Relaxed structures from a DFT study of the 180° domain wall on (10-10) in wurtzite Al0.926Y0.037B0.037N

They can include metastable forms and reference structures, such as a clean host or a free molecule. Learned potentials proposed many of the starting structures, and made any amorphous part.

The alloy with the wall at one place (100 Al, 4 B, 108 N and 4 Y atoms), relaxed in r2SCAN+rVV10:
216
Lattice="9.9344 0 0 0 9.337 0 0.018 1.5509 24.3166" pbc="T T T"
N 2.698 5.321 0.763
N 7.657 2.255 0.932
Al 4.582 5.33 0.875
N 7.643 5.356 0.926
N 7.541 8.479 0.877
Y 9.822 8.483 0.929
N 2.741 2.276 0.953
Al 4.635 2.274 0.953
Al 9.577 2.305 0.961
Al 9.572 5.312 0.954
N 2.595 8.503 1.014
Al 4.613 8.498 0.983
N 5.156 6.874 1.749
N 5.172 0.734 1.821
Al 7.074 0.701 1.801
N 0.244 3.81 1.82
Al 2.119 3.796 1.795
N 5.195 3.826 1.835
Al 7.094 3.81 1.823
Al 2.191 6.814 1.814
Al 7.053 6.911 1.773
Al 2.178 0.823 1.927
N 0.338 0.955 1.969
N 0.346 6.662 1.958
N 7.755 0.729 3.592
Al 4.603 0.756 3.605
Al 4.581 3.776 3.639
N 7.75 3.793 3.609
Al 9.673 3.788 3.638
N 2.749 6.889 3.631
Al 4.64 6.882 3.552
N 7.703 6.884 3.573
Al 9.652 0.775 3.682
N 2.662 3.655 3.699
Al 9.595 6.84 3.658
N 2.685 0.863 3.773
N 5.303 8.482 4.216
Al 7.173 8.478 4.421
B 2.109 2.253 4.548
N 5.254 2.256 4.519
Al 7.136 2.256 4.501
N 5.205 5.349 4.518
Al 7.123 5.341 4.501
N 0.191 8.463 4.483
Al 2.083 8.493 4.502
N 0.473 2.276 4.572
N 0.265 5.33 4.579
Al 2.151 5.312 4.553
N 2.672 2.253 6.122
Al 4.603 2.292 6.284
N 7.768 2.268 6.272
Al 9.659 2.275 6.313
Al 4.639 5.312 6.341
N 7.714 5.335 6.294
Al 9.595 5.331 6.34
N 2.74 5.368 6.346
N 2.511 8.455 6.312
Y 4.711 8.461 6.3
N 7.619 8.466 6.296
Al 9.581 8.464 6.31
N 0.197 0.698 7.21
Al 2.082 0.717 7.157
Al 7.174 0.754 7.221
N 0.275 3.804 7.239
Al 2.157 3.786 7.189
N 5.209 3.784 7.215
Al 7.112 3.789 7.186
N 0.19 6.9 7.231
Al 2.083 6.901 7.247
Al 7.169 6.857 7.248
N 5.308 0.922 7.323
N 5.315 6.694 7.364
N 2.745 0.705 8.951
Al 4.649 0.741 9.044
N 7.718 0.691 9.02
Al 9.604 0.692 9.014
N 2.748 3.769 9.012
Al 4.646 3.791 9.023
N 7.703 3.797 8.974
Al 9.607 3.795 9.01
N 2.737 6.926 9.046
N 7.724 6.912 9.044
Al 9.608 6.911 9.038
Al 4.645 6.869 9.08
N 0.275 2.244 9.89
Al 2.16 2.208 9.927
Al 7.12 2.257 9.893
N 0.269 5.344 9.902
Al 2.162 5.339 9.913
Al 7.117 5.337 9.894
N 0.278 8.479 9.891
Al 2.167 8.52 9.922
N 5.213 8.48 9.917
Al 7.129 8.475 9.913
N 5.216 2.264 9.967
N 5.223 5.324 9.959
N 7.764 2.263 11.645
Al 4.609 2.214 11.741
Al 9.668 2.237 11.683
N 2.748 5.336 11.715
Al 4.647 5.337 11.738
N 7.714 5.325 11.666
Al 9.614 5.343 11.688
Al 4.617 8.517 11.727
N 7.76 8.482 11.706
Al 9.681 8.484 11.692
N 2.684 2.072 11.788
N 2.695 8.652 11.782
N 0.305 6.907 12.544
Al 7.124 6.886 12.537
N 0.501 10.031 12.54
Al 7.147 10.072 12.528
Al 2.155 3.748 12.611
N 0.265 3.793 12.596
N 5.228 3.769 12.609
Al 7.138 3.777 12.588
N 5.207 6.934 12.593
Al 2.183 6.952 12.581
B 2.125 10.035 12.554
N 5.269 10.033 12.603
N 7.877 0.93 14.202
N 7.8 6.702 14.246
N 2.654 10.033 14.185
Al 9.654 6.829 14.315
Al 9.731 10.105 14.287
N 2.767 3.782 14.394
Al 4.649 3.775 14.397
N 7.716 3.78 14.408
Al 9.596 3.79 14.389
N 2.726 6.918 14.393
Al 4.63 6.94 14.418
Al 4.593 10.032 14.359
Al 2.156 2.234 15.24
N 0.275 5.329 15.238
Al 2.179 5.336 15.249
N 5.222 5.343 15.206
Al 7.133 5.316 15.23
N 0.119 8.468 15.225
Al 2.116 8.496 15.196
N 5.224 2.223 15.286
Al 7.163 2.243 15.277
N 0.267 2.262 15.264
N 5.152 8.52 15.277
Y 7.447 8.52 15.35
Al 0.254 2.215 17.142
N 2.204 2.221 17.149
Al 0.33 5.326 17.11
N 2.233 5.319 17.13
Al 5.273 5.343 17.064
N 7.213 5.382 17.14
Al 0.273 8.497 17.143
N 2.163 8.524 17.095
Al 5.267 8.535 17.14
N 7.259 2.048 17.233
Al 5.325 2.194 17.171
N 7.194 8.621 17.542
N 4.6 6.922 17.716
Al 2.76 6.925 17.912
Al 2.827 3.782 18.009
N 4.735 3.791 18.001
Al 7.776 3.756 18.009
N 9.659 3.798 17.997
N 9.734 6.895 17.982
Al 2.788 10.027 18.03
N 9.456 10.007 18.019
Al 7.859 6.923 18.088
N 4.654 10.033 18.051
B 7.791 9.978 18.128
N 7.279 10.048 19.694
Al 0.357 3.802 19.785
N 2.235 3.796 19.819
Al 5.303 3.763 19.828
N 7.205 3.824 19.809
Al 0.37 6.891 19.8
N 2.317 6.919 19.794
Y 5.254 6.929 19.792
Al 0.279 10.034 19.797
N 2.169 10.029 19.824
Al 5.337 10.076 19.811
N 7.45 6.874 19.882
N 9.676 2.28 20.649
Al 2.828 2.236 20.703
N 4.725 2.241 20.712
Al 7.796 2.259 20.663
N 9.763 8.444 20.685
Al 7.87 8.487 20.692
N 4.624 5.153 20.823
Al 2.78 5.347 20.772
Al 7.88 5.321 20.755
N 9.789 5.335 20.752
Al 2.77 8.494 20.771
N 4.62 8.707 20.828
Al 0.338 2.271 22.425
Al 5.289 2.249 22.52
N 2.236 2.254 22.515
N 7.179 2.253 22.462
Al 5.269 5.32 22.543
N 7.17 5.357 22.518
Al 0.387 8.401 22.486
N 7.131 8.458 22.468
Al 0.401 5.397 22.581
N 2.3 5.536 22.65
Al 5.233 8.513 22.559
N 2.291 8.291 22.656
N 9.642 10.01 23.091
N 4.551 6.905 23.305
Al 7.738 10.02 23.311
Al 2.829 3.843 23.406
N 4.742 3.785 23.418
Al 7.769 3.794 23.37
N 9.712 3.8 23.382
B 2.906 6.892 23.383
Al 7.761 6.922 23.359
N 9.648 6.923 23.387
Al 2.802 9.998 23.415
N 4.696 10.06 23.445
